Relaxed structures: Na3WO3F3

In Na3WO3F3, a fraction x of the Na atoms was replaced by Li. Every composition used one cell of 10 atoms with 3 of these sites, and the atoms and the lattice relaxed.

Na3WO3F3 (R3), relaxed in r2SCAN+D3(BJ) (our DFT code):
{"group": "R3", "cell": {"a": 5.565, "c": 14.48}, "sites": [["F", "9b", 0.0814, 0.6926, 0.2867], ["Na", "3a", 0, 0, 0.2119], ["Na", "3a", 0, 0, 0.4949], ["Na", "3a", 0, 0, 0.9971], ["O", "9b", 0.0263, 0.4038, 0.4413], ["W", "3a", 0, 0, 0.7224]]}

Na3WO3F3 (R3), relaxed in HSE06 (VASP):
{"group": "R3", "cell": {"a": 5.63, "c": 14.789}, "sites": [["F", "9b", 0.0259, 0.7504, 0.3788], ["Na", "3a", 0, 0, 0.0015], ["Na", "3a", 0, 0, 0.505], ["Na", "3a", 0, 0, 0.7884], ["O", "9b", 0.074, 0.364, 0.8933], ["W", "3a", 0, 0, 0.2783]]}

Na2LiWO3F3 (R3), relaxed in r2SCAN+D3(BJ) (our DFT code):
{"group": "R3", "cell": {"a": 5.289, "c": 14.978}, "sites": [["F", "9b", 0.0195, 0.7279, 0.6193], ["Li", "3a", 0, 0, 0.0144], ["Na", "3a", 0, 0, 0.214], ["Na", "3a", 0, 0, 0.5011], ["O", "9b", 0.0127, 0.388, 0.435], ["W", "3a", 0, 0, 0.7178]]}

NaLi2WO3F3 (R3), relaxed in HSE06 (VASP):
{"group": "R3", "cell": {"a": 5.218, "c": 14.557}, "sites": [["F", "9b", 0.0341, 0.738, 0.6182], ["Li", "3a", 0, 0, 0.0072], ["Li", "3a", 0, 0, 0.4972], ["Na", "3a", 0, 0, 0.2149], ["O", "9b", 0.0027, 0.3088, 0.7719], ["W", "3a", 0, 0, 0.7207]]}

Li3WO3F3 (R3), relaxed in r2SCAN (our DFT code):
{"group": "R3", "cell": {"a": 5.052, "c": 13.891}, "sites": [["F", "9b", 0.0033, 0.7099, 0.3856], ["Li", "3a", 0, 0, 0.4967], ["Li", "3a", 0, 0, 0.7917], ["Li", "3a", 0, 0, 0.9937], ["O", "9b", 0.029, 0.3389, 0.8909], ["W", "3a", 0, 0, 0.278]]}

Li3WO3F3 (R3), relaxed in HSE06 (VASP):
{"group": "R3", "cell": {"a": 5.075, "c": 13.971}, "sites": [["F", "9b", 0.0036, 0.7112, 0.3849], ["Li", "3a", 0, 0, 0.498], ["Li", "3a", 0, 0, 0.7921], ["Li", "3a", 0, 0, 0.9938], ["O", "9b", 0.0312, 0.3408, 0.891], ["W", "3a", 0, 0, 0.2782]]}
